Relaxed structures: P42/nmc ZrO2(101) on I4/mmm Ba2PbO4(112)

2 cells of ZrO2(101) on 1 of Ba2PbO4(112), with [10-1] along [1-10]; the film is strained by +1.4% and −3.6% in the plane and +2.0% along its normal. The learned potential PET-MAD placed the film on the substrate, for up to three pairs of terminations. DFT then relaxed up to 6 Å on each side of the interface, with the rest of the substrate held and the rest of the film rigid, and the same atoms of each slab alone.

The strained slab of P42/nmc ZrO2(101) alone (56 O and 28 Zr atoms), relaxed in r2SCAN+rVV10:
84
Lattice="6.0957 0 0 0 7.2901 0 0 0 33.6" pbc="T T F"
O 1.965 3.581 6.931
O 1.965 7.227 6.931
O 4.748 1.578 7.162
O 4.748 5.223 7.163
Zr 3.778 3.431 7.83
Zr 3.778 7.076 7.83
Zr 0.741 1.451 7.88
Zr 0.741 5.096 7.88
O 6.046 3.355 8.519
O 6.046 7 8.519
O 2.635 1.668 8.716
O 2.635 5.313 8.716
O 3.918 3.469 9.914
O 3.918 7.113 9.914
O 0.515 1.551 10.164
O 0.515 5.196 10.164
Zr 2.694 1.577 10.779
Zr 5.777 3.372 10.82
Zr 2.694 5.222 10.779
Zr 5.777 7.017 10.82
O 1.873 3.4 11.418
O 1.873 7.045 11.418
O 4.548 1.615 11.687
O 4.548 5.26 11.687
O 5.87 3.42 12.905
O 5.87 7.065 12.905
O 2.42 1.589 13.206
O 2.42 5.234 13.206
Zr 4.614 1.593 13.762
Zr 1.622 3.413 13.849
Zr 4.614 5.238 13.762
Zr 1.622 7.058 13.849
O 3.826 3.417 14.415
O 3.826 7.062 14.415
O 0.369 1.591 14.707
O 0.369 5.236 14.707
O 1.746 3.42 15.921
O 1.746 7.065 15.921
O 4.391 1.589 16.222
O 4.391 5.234 16.222
Zr 0.49 1.593 16.778
Zr 0.49 5.238 16.778
Zr 3.594 3.413 16.865
Zr 3.594 7.058 16.865
O 5.797 3.417 17.432
O 5.797 7.062 17.432
O 2.34 1.591 17.723
O 2.34 5.236 17.723
O 3.717 3.42 18.937
O 3.717 7.065 18.937
O 0.267 1.589 19.238
O 0.267 5.234 19.238
Zr 2.461 1.593 19.794
Zr 2.461 5.238 19.794
Zr 5.565 3.413 19.881
Zr 5.565 7.058 19.881
O 1.673 3.417 20.448
O 1.673 7.062 20.448
O 4.312 1.591 20.739
O 4.312 5.236 20.739
O 5.635 3.413 21.952
O 5.635 7.058 21.952
O 2.214 1.593 22.226
O 2.214 5.238 22.226
Zr 4.411 1.593 22.826
Zr 4.411 5.238 22.826
Zr 1.39 3.415 22.854
Zr 1.39 7.06 22.854
O 3.58 3.417 23.483
O 3.58 7.062 23.483
O 0.171 1.588 23.722
O 0.171 5.233 23.722
O 1.451 3.407 24.916
O 1.451 7.052 24.916
O 4.133 1.593 25.115
O 4.133 5.238 25.115
Zr 3.344 3.421 25.749
Zr 3.344 7.066 25.749
Zr 0.318 1.587 25.812
Zr 0.318 5.232 25.812
O 5.443 3.414 26.475
O 5.443 7.059 26.475
O 2.145 1.578 26.69
O 2.145 5.223 26.69
